Relaxed structures from a DFT study of Re on Mo's site in free-standing monolayer MoS2 (2H) under 2% biaxial compression

They can include metastable forms and reference structures, such as a clean host or a free molecule. Learned potentials proposed many of the starting structures, and made any amorphous part.

A slab (Mo35ReS72, charge -1), relaxed in HSE06:
108
Lattice="18.5239 0 0 -9.262 16.0422 0 0 0 19" pbc="T T F"
S 3.078 1.776 7.935
S 6.169 1.782 7.93
S 9.261 1.781 7.932
S 12.353 1.783 7.93
S 15.442 1.778 7.934
S -1.535 4.474 7.908
S 1.535 4.478 7.905
S 4.624 4.455 7.934
S 7.714 4.453 7.933
S 10.808 4.453 7.933
S 13.899 4.457 7.934
S -3.084 7.132 7.932
S 0 7.138 7.934
S 3.084 7.133 7.932
S 6.171 7.127 7.932
S 9.262 7.125 7.933
S 12.352 7.127 7.932
S -4.627 9.801 7.931
S -1.543 9.808 7.93
S 1.543 9.808 7.93
S 4.628 9.803 7.931
S 7.717 9.8 7.933
S 10.807 9.799 7.933
S -6.172 12.47 7.931
S -3.085 12.477 7.931
S 0 12.48 7.932
S 3.086 12.478 7.931
S 6.174 12.473 7.931
S 9.262 12.463 7.929
S -7.694 15.126 7.908
S -4.632 15.148 7.934
S 4.633 15.149 7.933
S 7.698 15.133 7.911
S -1.544 15.152 7.932
S 1.544 15.152 7.932
S 0.001 1.702 7.994
Mo 9.262 0 9.5
Mo 12.351 -0.001 9.5
Mo -1.565 2.731 9.5
Mo 1.562 2.74 9.5
Mo 4.627 2.672 9.5
Mo 7.716 2.671 9.5
Mo 10.806 2.672 9.5
Mo 13.894 2.673 9.5
Mo 6.17 5.346 9.5
Mo 9.261 5.342 9.5
Mo 12.352 5.346 9.5
Mo -3.074 5.351 9.5
Mo 0 5.354 9.5
Mo 3.073 5.352 9.5
Mo -4.628 8.021 9.5
Mo -1.543 8.029 9.5
Mo 1.544 8.03 9.5
Mo 4.628 8.022 9.5
Mo 7.716 8.017 9.5
Mo 10.807 8.017 9.5
Mo -6.17 10.688 9.5
Mo -3.085 10.696 9.5
Mo 0 10.697 9.5
Mo 3.086 10.696 9.5
Mo 6.171 10.69 9.5
Mo 9.262 10.687 9.5
Mo -7.71 13.362 9.5
Mo -4.627 13.365 9.5
Mo -1.543 13.37 9.5
Mo 1.544 13.37 9.5
Mo 4.629 13.366 9.5
Mo 7.713 13.366 9.5
Re 9.27 15.873 9.5
Mo -6.179 16.027 9.5
Mo -3.088 16.04 9.5
Mo 6.175 16.035 9.5
S 0.001 1.702 11.006
S 3.078 1.776 11.065
S 6.169 1.782 11.07
S 9.261 1.781 11.068
S 12.353 1.783 11.07
S 15.442 1.778 11.065
S -1.535 4.474 11.092
S 1.535 4.478 11.095
S 4.624 4.456 11.066
S 7.714 4.453 11.067
S 10.808 4.453 11.067
S 13.899 4.457 11.066
S -3.084 7.132 11.068
S 0 7.138 11.066
S 3.084 7.133 11.068
S 6.171 7.127 11.068
S 9.262 7.125 11.067
S 12.352 7.127 11.068
S -4.627 9.801 11.069
S -1.543 9.808 11.07
S 1.543 9.808 11.07
S 4.628 9.803 11.069
S 7.717 9.8 11.067
S 10.807 9.799 11.067
S -6.172 12.47 11.069
S -3.085 12.477 11.069
S 0 12.48 11.068
S 3.086 12.478 11.069
S 6.174 12.473 11.069
S 9.262 12.463 11.071
S -7.693 15.126 11.092
S -4.632 15.148 11.066
S 4.633 15.15 11.067
S 7.698 15.133 11.089
S -1.544 15.151 11.068
S 1.544 15.152 11.068

A slab (Mo35ReS72, charge -2, net moment 1 μB), relaxed in r2SCAN+rVV10:
108
Lattice="18.6531 0 0 -9.3265 16.154 0 0 0 19" pbc="T T F"
S -7.714 15.224 7.814
S 3.098 1.788 7.915
S 6.214 1.79 7.92
S 9.318 1.793 7.922
S 12.418 1.8 7.922
S 15.516 1.812 7.928
S -1.554 4.499 7.894
S 1.544 4.458 7.921
S 4.651 4.474 7.922
S 7.766 4.487 7.923
S 10.876 4.491 7.92
S 13.978 4.502 7.923
S -3.106 7.178 7.923
S 0.001 7.172 7.924
S 3.105 7.172 7.928
S 6.219 7.18 7.929
S 9.324 7.187 7.924
S 12.434 7.19 7.923
S -4.658 9.871 7.917
S -1.548 9.869 7.922
S 1.56 9.869 7.919
S 4.669 9.881 7.928
S 7.779 9.891 7.922
S 10.885 9.88 7.92
S -6.218 12.566 7.933
S -3.099 12.56 7.926
S 0.006 12.562 7.923
S 3.117 12.57 7.924
S 6.239 12.591 7.92
S 9.328 12.58 7.914
S -4.663 15.258 7.933
S -1.55 15.254 7.917
S 1.558 15.257 7.923
S 4.654 15.253 7.894
S -0.039 1.726 7.969
S 7.813 15.327 7.968
Mo 6.233 0 9.5
Mo 15.468 0.026 9.5
Mo 1.542 2.668 9.5
Mo 4.66 2.679 9.5
Mo 7.764 2.692 9.5
Mo 10.865 2.699 9.5
Mo 13.966 2.707 9.5
Mo 17.039 2.748 9.5
Mo -3.095 5.384 9.5
Mo -0.009 5.37 9.5
Mo 3.098 5.367 9.5
Mo 6.206 5.375 9.5
Mo 9.326 5.386 9.5
Mo 12.422 5.397 9.5
Mo -4.659 8.085 9.5
Mo -1.553 8.076 9.5
Mo 1.552 8.079 9.5
Mo 4.664 8.078 9.5
Mo 7.775 8.094 9.5
Mo 10.879 8.086 9.5
Mo -6.208 10.759 9.5
Mo -3.106 10.762 9.5
Mo 0.011 10.764 9.5
Mo 3.107 10.773 9.5
Mo 6.229 10.79 9.5
Mo 9.337 10.782 9.5
Mo -7.766 13.515 9.5
Mo -4.652 13.457 9.501
Mo -1.546 13.465 9.5
Mo 1.558 13.463 9.5
Mo 4.674 13.479 9.5
Mo 7.787 13.487 9.5
Re -9.123 16.037 9.5
Mo -6.261 16.123 9.5
Mo -0.004 16.149 9.5
Mo 3.117 16.145 9.5
S -0.039 1.726 11.03
S 7.813 15.327 11.031
S 3.098 1.788 11.085
S 6.215 1.79 11.081
S 9.318 1.793 11.078
S 12.418 1.8 11.077
S 15.516 1.812 11.072
S -1.554 4.499 11.106
S 1.543 4.457 11.079
S 4.651 4.474 11.078
S 7.766 4.487 11.077
S 10.876 4.491 11.079
S 13.978 4.501 11.077
S -3.106 7.178 11.077
S 0.001 7.172 11.077
S 3.105 7.172 11.073
S 6.219 7.18 11.071
S 9.324 7.187 11.076
S 12.434 7.19 11.078
S -4.658 9.871 11.084
S -1.548 9.869 11.078
S 1.56 9.869 11.081
S 4.669 9.881 11.072
S 7.779 9.891 11.078
S 10.885 9.88 11.081
S -6.218 12.566 11.068
S -3.099 12.56 11.075
S 0.007 12.562 11.077
S 3.118 12.57 11.076
S 6.239 12.591 11.079
S 9.328 12.58 11.086
S -4.663 15.259 11.067
S -1.549 15.254 11.084
S 1.558 15.257 11.077
S 4.654 15.253 11.106
S -7.714 15.224 11.186

A slab (Mo35ReS72, charge -2, net moment 3 μB), relaxed in r2SCAN+rVV10:
108
Lattice="18.6531 0 0 -9.3265 16.154 0 0 0 19" pbc="T T F"
S -0.023 1.753 7.934
S 3.109 1.799 7.907
S 6.217 1.791 7.92
S 9.32 1.795 7.92
S 12.429 1.801 7.923
S 15.544 1.796 7.923
S -1.552 4.496 7.906
S 1.55 4.465 7.924
S 4.656 4.481 7.921
S 7.771 4.492 7.917
S 10.879 4.489 7.92
S 13.981 4.493 7.921
S -3.107 7.177 7.924
S -0.002 7.177 7.919
S 3.105 7.178 7.926
S 6.224 7.176 7.924
S 9.321 7.18 7.916
S 12.435 7.186 7.918
S -4.665 9.874 7.92
S -1.552 9.876 7.917
S 1.556 9.871 7.918
S 4.663 9.878 7.925
S 7.775 9.882 7.921
S 10.883 9.873 7.922
S -6.225 12.575 7.932
S -3.098 12.558 7.918
S -0.003 12.562 7.917
S 3.113 12.568 7.918
S 6.231 12.577 7.92
S 9.321 12.567 7.909
S -7.75 15.246 7.875
S -4.675 15.261 7.928
S -1.555 15.258 7.92
S 1.557 15.255 7.925
S 4.657 15.252 7.906
S 7.803 15.299 7.939
Mo 3.083 0.01 9.5
Mo 9.322 0 9.5
Mo 12.443 -0.001 9.499
Mo 15.505 0.004 9.499
Mo 1.553 2.662 9.5
Mo 4.66 2.688 9.5
Mo 7.771 2.699 9.5
Mo 10.868 2.696 9.5
Mo 13.987 2.697 9.499
Mo 17.075 2.726 9.499
Mo -3.105 5.379 9.5
Mo -0.007 5.38 9.5
Mo 3.105 5.378 9.5
Mo 6.215 5.377 9.5
Mo 9.326 5.388 9.5
Mo 12.427 5.396 9.5
Mo -4.664 8.083 9.5
Mo -1.551 8.082 9.5
Mo 1.546 8.078 9.5
Mo 4.669 8.076 9.5
Mo 7.776 8.085 9.5
Mo 10.876 8.071 9.5
Mo -6.216 10.772 9.5
Mo -3.108 10.765 9.5
Mo 0.003 10.77 9.5
Mo 3.104 10.777 9.5
Mo 6.221 10.778 9.5
Mo 9.329 10.777 9.5
Mo -4.651 13.458 9.5
Mo -1.551 13.464 9.5
Mo 1.553 13.453 9.5
Mo 4.667 13.471 9.5
Mo 7.789 13.473 9.5
Mo 10.86 13.483 9.5
Re -9.228 16.107 9.5
Mo -3.11 16.152 9.5
S -0.023 1.754 11.065
S 3.109 1.799 11.093
S 6.217 1.791 11.08
S 9.32 1.795 11.08
S 12.429 1.801 11.076
S 15.544 1.796 11.076
S -1.553 4.496 11.093
S 1.55 4.465 11.076
S 4.656 4.482 11.079
S 7.772 4.492 11.084
S 10.879 4.489 11.08
S 13.981 4.492 11.078
S -3.107 7.177 11.076
S -0.003 7.177 11.081
S 3.105 7.179 11.074
S 6.224 7.176 11.076
S 9.321 7.18 11.084
S 12.435 7.185 11.081
S -4.665 9.873 11.08
S -1.552 9.876 11.083
S 1.556 9.871 11.081
S 4.663 9.878 11.075
S 7.775 9.882 11.079
S 10.883 9.873 11.078
S -6.225 12.575 11.069
S -3.098 12.558 11.083
S -0.003 12.562 11.083
S 3.113 12.568 11.081
S 6.231 12.577 11.079
S 9.321 12.566 11.09
S -7.749 15.246 11.125
S -4.675 15.261 11.073
S -1.555 15.258 11.08
S 1.557 15.255 11.074
S 4.657 15.252 11.093
S 7.803 15.299 11.061

A slab (Mo35ReS72, charge +1), relaxed in HSE06:
108
Lattice="18.5239 0 0 -9.262 16.0422 0 0 0 19" pbc="T T F"
S 0.001 1.766 7.94
S 3.092 1.783 7.928
S 6.177 1.783 7.93
S 9.263 1.783 7.931
S 12.349 1.783 7.931
S 15.434 1.784 7.927
S -1.542 4.451 7.931
S 1.545 4.451 7.931
S 4.634 4.455 7.931
S 7.72 4.456 7.931
S 10.806 4.456 7.931
S 13.892 4.456 7.93
S -3.087 7.127 7.932
S 0.002 7.126 7.932
S 3.09 7.126 7.932
S 6.176 7.128 7.931
S 9.263 7.128 7.931
S 12.349 7.128 7.931
S -4.632 9.803 7.932
S -1.543 9.802 7.932
S 1.547 9.802 7.932
S 4.635 9.803 7.932
S 7.721 9.802 7.931
S 10.806 9.801 7.93
S -6.177 12.478 7.931
S -3.088 12.477 7.932
S 0.002 12.477 7.932
S 3.091 12.478 7.932
S 6.18 12.479 7.931
S 9.263 12.473 7.927
S -7.73 15.157 7.94
S -4.632 15.152 7.931
S -1.543 15.152 7.932
S 1.546 15.152 7.932
S 4.636 15.153 7.931
S 7.733 15.159 7.94
Re 0.002 -0.001 9.5
Mo 3.084 0.002 9.5
Mo 6.173 0.002 9.5
Mo 9.264 0.001 9.5
Mo 12.354 0.002 9.5
Mo 15.443 0.003 9.5
Mo 1.545 2.666 9.5
Mo 4.633 2.672 9.5
Mo 7.719 2.674 9.5
Mo 10.807 2.674 9.5
Mo 13.893 2.674 9.5
Mo 16.981 2.666 9.5
Mo 0.001 5.341 9.5
Mo 3.088 5.341 9.5
Mo 6.176 5.346 9.5
Mo 9.263 5.347 9.5
Mo 12.35 5.346 9.5
Mo 15.438 5.342 9.5
Mo -4.631 8.019 9.5
Mo -1.543 8.018 9.5
Mo 1.546 8.018 9.5
Mo 4.634 8.019 9.5
Mo 7.72 8.02 9.5
Mo 10.806 8.02 9.5
Mo -3.088 10.694 9.5
Mo 0.002 10.693 9.5
Mo 3.092 10.694 9.5
Mo 6.18 10.697 9.5
Mo 9.264 10.694 9.5
Mo 12.346 10.696 9.5
Mo -4.634 13.37 9.5
Mo -1.544 13.369 9.5
Mo 1.547 13.369 9.5
Mo 4.637 13.37 9.5
Mo 7.726 13.371 9.5
Mo 10.802 13.371 9.5
S 0.001 1.766 11.06
S 3.092 1.783 11.073
S 6.177 1.783 11.07
S 9.263 1.783 11.07
S 12.349 1.783 11.07
S 15.435 1.784 11.073
S -1.542 4.451 11.069
S 1.545 4.45 11.069
S 4.633 4.455 11.07
S 7.72 4.456 11.07
S 10.806 4.456 11.07
S 13.892 4.456 11.07
S -3.087 7.127 11.069
S 0.001 7.126 11.069
S 3.09 7.126 11.069
S 6.176 7.129 11.07
S 9.263 7.129 11.07
S 12.349 7.128 11.07
S -4.632 9.802 11.068
S -1.543 9.802 11.068
S 1.547 9.802 11.069
S 4.635 9.803 11.068
S 7.721 9.802 11.07
S 10.806 9.801 11.07
S -6.177 12.478 11.069
S -3.088 12.477 11.069
S 0.002 12.477 11.068
S 3.091 12.478 11.068
S 6.18 12.479 11.069
S 9.263 12.473 11.073
S -7.73 15.157 11.061
S -4.633 15.152 11.069
S -1.543 15.152 11.069
S 1.546 15.152 11.069
S 4.637 15.153 11.069
S 7.733 15.158 11.06

A slab (Mo35ReS72, net moment 1 μB), relaxed in HSE06:
108
Lattice="18.5239 0 0 -9.262 16.0422 0 0 0 19" pbc="T T F"
S 3.084 1.775 7.931
S 6.173 1.779 7.93
S 9.257 1.782 7.931
S 12.337 1.785 7.93
S 15.41 1.798 7.928
S 1.536 4.437 7.932
S -1.547 4.458 7.92
S 4.627 4.45 7.933
S 7.714 4.456 7.931
S 10.8 4.459 7.931
S 13.884 4.466 7.93
S -3.086 7.128 7.931
S 0.002 7.123 7.933
S 3.088 7.123 7.933
S 6.174 7.13 7.931
S 9.26 7.133 7.931
S 12.347 7.134 7.931
S -4.625 9.8 7.93
S -1.538 9.799 7.931
S 1.549 9.8 7.931
S 4.637 9.806 7.933
S 7.722 9.809 7.933
S 10.808 9.806 7.93
S -6.162 12.469 7.931
S -3.078 12.472 7.93
S 0.007 12.474 7.931
S 3.094 12.479 7.933
S 6.188 12.493 7.932
S 9.267 12.483 7.931
S -7.675 15.125 7.896
S -4.618 15.144 7.931
S -1.538 15.148 7.93
S 1.546 15.151 7.931
S 4.629 15.153 7.92
S -0.022 1.738 7.959
S 7.746 15.191 7.958
Mo 9.263 -0.001 9.499
Mo 12.35 -0.001 9.499
Mo 15.396 0.032 9.5
Mo 1.537 2.656 9.5
Mo 4.629 2.665 9.5
Mo 7.714 2.673 9.5
Mo 10.797 2.676 9.499
Mo 13.873 2.685 9.499
Mo 16.931 2.694 9.5
Mo -3.086 5.348 9.5
Mo -0.004 5.337 9.5
Mo 3.082 5.336 9.5
Mo 6.171 5.347 9.5
Mo 9.258 5.35 9.5
Mo 12.343 5.354 9.499
Mo -4.63 8.021 9.5
Mo -1.542 8.018 9.5
Mo 1.546 8.017 9.5
Mo 4.633 8.02 9.5
Mo 7.717 8.024 9.5
Mo 10.804 8.025 9.5
Mo -6.169 10.69 9.5
Mo -3.081 10.691 9.5
Mo 0.006 10.691 9.5
Mo 3.092 10.695 9.5
Mo 6.181 10.705 9.5
Mo 9.268 10.7 9.5
Mo -7.7 13.371 9.5
Mo -4.619 13.361 9.5
Mo -1.537 13.365 9.5
Mo 1.548 13.369 9.499
Mo 4.639 13.377 9.5
Mo 7.73 13.383 9.5
Re -9.145 15.973 9.5
Mo -6.168 16.024 9.5
Mo -3.081 16.039 9.5
S -0.022 1.738 11.041
S 7.745 15.191 11.041
S 3.084 1.775 11.069
S 6.174 1.779 11.07
S 9.257 1.782 11.068
S 12.337 1.785 11.069
S 15.409 1.798 11.071
S 1.536 4.437 11.068
S -1.547 4.458 11.08
S 4.628 4.45 11.067
S 7.715 4.456 11.068
S 10.8 4.459 11.068
S 13.884 4.466 11.069
S -3.086 7.128 11.068
S 0.002 7.124 11.066
S 3.088 7.123 11.067
S 6.174 7.13 11.069
S 9.26 7.133 11.068
S 12.347 7.134 11.068
S -4.625 9.8 11.069
S -1.538 9.8 11.068
S 1.549 9.801 11.068
S 4.637 9.807 11.067
S 7.722 9.809 11.067
S 10.808 9.806 11.069
S -6.162 12.469 11.068
S -3.078 12.472 11.069
S 0.007 12.474 11.068
S 3.094 12.479 11.066
S 6.187 12.493 11.067
S 9.267 12.483 11.069
S -7.675 15.125 11.104
S -4.618 15.144 11.068
S -1.538 15.148 11.069
S 1.546 15.151 11.068
S 4.628 15.153 11.079

A slab (Mo35ReS72, net moment 1 μB), relaxed in HSE06:
108
Lattice="18.5239 0 0 -9.262 16.0422 0 0 0 19" pbc="T T F"
S 3.083 1.776 7.931
S 6.172 1.78 7.93
S 9.255 1.783 7.931
S 12.335 1.787 7.93
S 15.408 1.799 7.929
S 1.534 4.438 7.932
S -1.549 4.459 7.92
S 4.626 4.451 7.933
S 7.713 4.458 7.932
S 10.798 4.46 7.932
S 13.882 4.467 7.93
S -3.088 7.129 7.932
S 0 7.124 7.933
S 3.086 7.124 7.933
S 6.172 7.131 7.931
S 9.258 7.134 7.932
S 12.345 7.135 7.931
S -4.627 9.801 7.931
S -1.54 9.801 7.931
S 1.547 9.802 7.932
S 4.635 9.808 7.933
S 7.72 9.81 7.933
S 10.806 9.807 7.93
S -6.164 12.47 7.931
S -3.079 12.473 7.93
S 0.005 12.475 7.931
S 3.092 12.48 7.933
S 6.186 12.494 7.932
S 9.265 12.484 7.931
S -7.676 15.127 7.896
S -4.619 15.145 7.931
S -1.54 15.149 7.931
S 1.544 15.152 7.932
S 4.626 15.154 7.921
S -0.024 1.739 7.96
S 7.744 15.193 7.959
Mo 9.261 0 9.5
Mo 12.348 0 9.5
Mo 15.393 0.033 9.5
Mo 1.535 2.657 9.5
Mo 4.627 2.667 9.5
Mo 7.712 2.674 9.5
Mo 10.795 2.677 9.5
Mo 13.871 2.686 9.5
Mo 16.93 2.695 9.5
Mo -3.087 5.349 9.5
Mo -0.005 5.338 9.5
Mo 3.08 5.338 9.5
Mo 6.17 5.348 9.5
Mo 9.256 5.351 9.5
Mo 12.341 5.355 9.5
Mo -4.632 8.022 9.5
Mo -1.543 8.019 9.5
Mo 1.544 8.018 9.5
Mo 4.631 8.021 9.5
Mo 7.715 8.025 9.5
Mo 10.802 8.026 9.5
Mo -6.171 10.691 9.5
Mo -3.083 10.692 9.5
Mo 0.004 10.693 9.5
Mo 3.09 10.696 9.5
Mo 6.18 10.706 9.5
Mo 9.266 10.701 9.5
Mo -7.701 13.372 9.5
Mo -4.621 13.363 9.5
Mo -1.539 13.366 9.5
Mo 1.546 13.37 9.5
Mo 4.637 13.378 9.5
Mo 7.728 13.384 9.5
Re -9.147 15.975 9.5
Mo -6.17 16.026 9.5
Mo -3.082 16.04 9.5
S -0.024 1.739 11.041
S 7.743 15.193 11.041
S 3.083 1.776 11.069
S 6.172 1.78 11.07
S 9.255 1.783 11.069
S 12.335 1.787 11.07
S 15.408 1.799 11.072
S 1.534 4.438 11.068
S -1.549 4.459 11.08
S 4.626 4.451 11.067
S 7.713 4.458 11.068
S 10.798 4.46 11.068
S 13.882 4.467 11.07
S -3.088 7.129 11.068
S 0 7.124 11.067
S 3.086 7.124 11.067
S 6.172 7.131 11.069
S 9.258 7.134 11.068
S 12.345 7.135 11.069
S -4.627 9.801 11.069
S -1.54 9.801 11.069
S 1.547 9.801 11.068
S 4.635 9.808 11.067
S 7.72 9.81 11.067
S 10.806 9.807 11.07
S -6.164 12.47 11.069
S -3.079 12.473 11.07
S 0.005 12.475 11.069
S 3.092 12.48 11.067
S 6.186 12.494 11.068
S 9.265 12.484 11.069
S -7.676 15.127 11.104
S -4.619 15.145 11.068
S -1.54 15.149 11.069
S 1.544 15.152 11.068
S 4.626 15.154 11.079

A slab (Mo35ReS72, charge +1), relaxed in rev-vdW-DF2:
108
Lattice="18.6397 0 0 -9.3199 16.1425 0 0 0 19" pbc="T T F"
S 0 1.778 7.919
S 3.11 1.796 7.906
S 6.214 1.795 7.908
S 9.32 1.795 7.908
S 12.425 1.796 7.908
S 15.529 1.796 7.907
S -1.554 4.479 7.91
S 1.553 4.479 7.91
S 4.662 4.484 7.909
S 7.767 4.484 7.908
S 10.872 4.484 7.908
S 13.977 4.484 7.908
S -3.108 7.172 7.91
S 0 7.171 7.911
S 3.108 7.172 7.911
S 6.214 7.174 7.909
S 9.319 7.173 7.908
S 12.425 7.174 7.908
S -4.663 9.865 7.91
S -1.554 9.864 7.91
S 1.555 9.864 7.91
S 4.663 9.865 7.91
S 7.767 9.863 7.909
S 10.872 9.863 7.909
S -6.217 12.557 7.91
S -3.109 12.556 7.91
S 0.001 12.557 7.91
S 3.11 12.557 7.91
S 6.218 12.558 7.91
S 9.32 12.551 7.906
S -4.664 15.248 7.909
S -1.555 15.248 7.91
S 1.555 15.248 7.91
S 4.665 15.249 7.91
S -7.78 15.253 7.919
S 7.781 15.255 7.92
Re 0.001 0.001 9.5
Mo 3.102 0.004 9.5
Mo 6.209 0.003 9.499
Mo 9.32 0.003 9.499
Mo 12.431 0.003 9.499
Mo 15.539 0.005 9.5
Mo 1.555 2.684 9.5
Mo 4.661 2.691 9.5
Mo 7.767 2.691 9.499
Mo 10.873 2.691 9.499
Mo 13.978 2.691 9.499
Mo 17.085 2.683 9.5
Mo 0 5.375 9.5
Mo 3.107 5.376 9.5
Mo 6.214 5.381 9.499
Mo 9.319 5.381 9.499
Mo 12.425 5.381 9.499
Mo 15.532 5.376 9.5
Mo -1.554 8.068 9.5
Mo 1.554 8.069 9.5
Mo 4.662 8.07 9.5
Mo 7.767 8.07 9.499
Mo 10.872 8.07 9.499
Mo 13.977 8.07 9.499
Mo -3.11 10.762 9.499
Mo 0 10.762 9.499
Mo 3.11 10.763 9.5
Mo 6.218 10.764 9.5
Mo 9.319 10.76 9.5
Mo 12.421 10.763 9.5
Mo -4.665 13.455 9.5
Mo -1.555 13.454 9.499
Mo 1.556 13.454 9.499
Mo 4.666 13.456 9.5
Mo 7.774 13.455 9.5
Mo 10.867 13.454 9.5
S 0 1.778 11.081
S 3.111 1.796 11.093
S 6.215 1.795 11.09
S 9.32 1.795 11.09
S 12.425 1.796 11.09
S 15.529 1.796 11.093
S -1.554 4.479 11.09
S 1.553 4.479 11.09
S 4.662 4.484 11.091
S 7.767 4.484 11.09
S 10.872 4.484 11.09
S 13.977 4.485 11.09
S -3.108 7.172 11.089
S 0 7.172 11.089
S 3.108 7.172 11.089
S 6.214 7.174 11.09
S 9.32 7.173 11.09
S 12.425 7.174 11.09
S -4.663 9.865 11.089
S -1.554 9.864 11.088
S 1.555 9.865 11.088
S 4.663 9.865 11.089
S 7.767 9.863 11.091
S 10.872 9.862 11.09
S -6.217 12.557 11.089
S -3.109 12.556 11.088
S 0.001 12.557 11.088
S 3.11 12.557 11.088
S 6.218 12.558 11.09
S 9.32 12.55 11.094
S -4.664 15.248 11.09
S -1.554 15.248 11.088
S 1.555 15.248 11.088
S 4.665 15.249 11.09
S -7.779 15.253 11.081
S 7.781 15.254 11.081

A slab (Mo35ReS72, net moment 1 μB), relaxed in rev-vdW-DF2:
108
Lattice="18.6397 0 0 -9.3199 16.1425 0 0 0 19" pbc="T T F"
S -0.01 1.76 7.928
S 3.104 1.792 7.907
S 6.214 1.792 7.908
S 9.318 1.794 7.91
S 12.421 1.799 7.907
S 15.519 1.802 7.908
S -1.552 4.481 7.902
S 1.549 4.47 7.91
S 4.658 4.479 7.912
S 7.766 4.484 7.91
S 10.873 4.484 7.908
S 13.972 4.486 7.907
S -3.106 7.169 7.911
S 0 7.17 7.911
S 3.107 7.172 7.91
S 6.213 7.174 7.91
S 9.32 7.175 7.91
S 12.425 7.176 7.91
S -4.66 9.863 7.911
S -1.552 9.863 7.912
S 1.557 9.863 7.909
S 4.662 9.866 7.91
S 7.77 9.869 7.912
S 10.875 9.865 7.909
S -6.215 12.559 7.91
S -3.106 12.555 7.911
S 0.003 12.555 7.912
S 3.111 12.557 7.912
S 6.223 12.565 7.91
S 9.32 12.557 7.907
S -7.748 15.235 7.875
S -4.664 15.245 7.91
S -1.552 15.247 7.911
S 1.558 15.248 7.912
S 4.664 15.246 7.904
S 7.791 15.27 7.928
Mo 6.212 0.001 9.5
Mo 9.322 0.001 9.5
Mo 12.435 0.002 9.501
Mo 15.515 0.02 9.501
Mo 1.551 2.677 9.5
Mo 4.66 2.682 9.5
Mo 7.765 2.69 9.5
Mo 10.87 2.692 9.5
Mo 13.97 2.696 9.5
Mo 17.06 2.698 9.5
Mo 0 5.373 9.5
Mo 3.103 5.374 9.5
Mo 6.212 5.381 9.5
Mo 9.322 5.38 9.5
Mo 12.423 5.383 9.5
Mo 15.535 5.373 9.5
Mo -4.66 8.069 9.5
Mo -1.553 8.068 9.5
Mo 1.554 8.069 9.5
Mo 4.662 8.07 9.5
Mo 7.766 8.072 9.5
Mo 10.872 8.072 9.5
Mo -6.215 10.762 9.5
Mo -3.107 10.762 9.5
Mo 0.005 10.759 9.5
Mo 3.109 10.762 9.5
Mo 6.217 10.768 9.5
Mo 9.327 10.765 9.5
Mo -7.767 13.469 9.5
Mo -4.66 13.452 9.5
Mo -1.554 13.453 9.5
Mo 1.557 13.454 9.5
Mo 4.667 13.456 9.5
Mo 7.777 13.46 9.5
Re -9.239 16.095 9.5
Mo -6.228 16.134 9.5
S -0.009 1.76 11.072
S 3.105 1.792 11.093
S 6.214 1.792 11.091
S 9.318 1.794 11.09
S 12.421 1.799 11.094
S 15.519 1.802 11.093
S -1.551 4.481 11.098
S 1.549 4.471 11.09
S 4.658 4.479 11.088
S 7.766 4.484 11.089
S 10.873 4.484 11.092
S 13.972 4.486 11.094
S -3.106 7.17 11.089
S 0 7.17 11.089
S 3.107 7.172 11.09
S 6.213 7.174 11.089
S 9.32 7.175 11.089
S 12.425 7.176 11.09
S -4.66 9.863 11.089
S -1.552 9.863 11.088
S 1.557 9.863 11.091
S 4.662 9.866 11.09
S 7.77 9.868 11.088
S 10.875 9.865 11.091
S -6.215 12.559 11.09
S -3.106 12.555 11.089
S 0.002 12.555 11.088
S 3.111 12.557 11.089
S 6.223 12.565 11.09
S 9.32 12.557 11.093
S -7.748 15.235 11.125
S -4.664 15.245 11.09
S -1.552 15.247 11.089
S 1.558 15.248 11.089
S 4.664 15.246 11.098
S 7.792 15.27 11.073
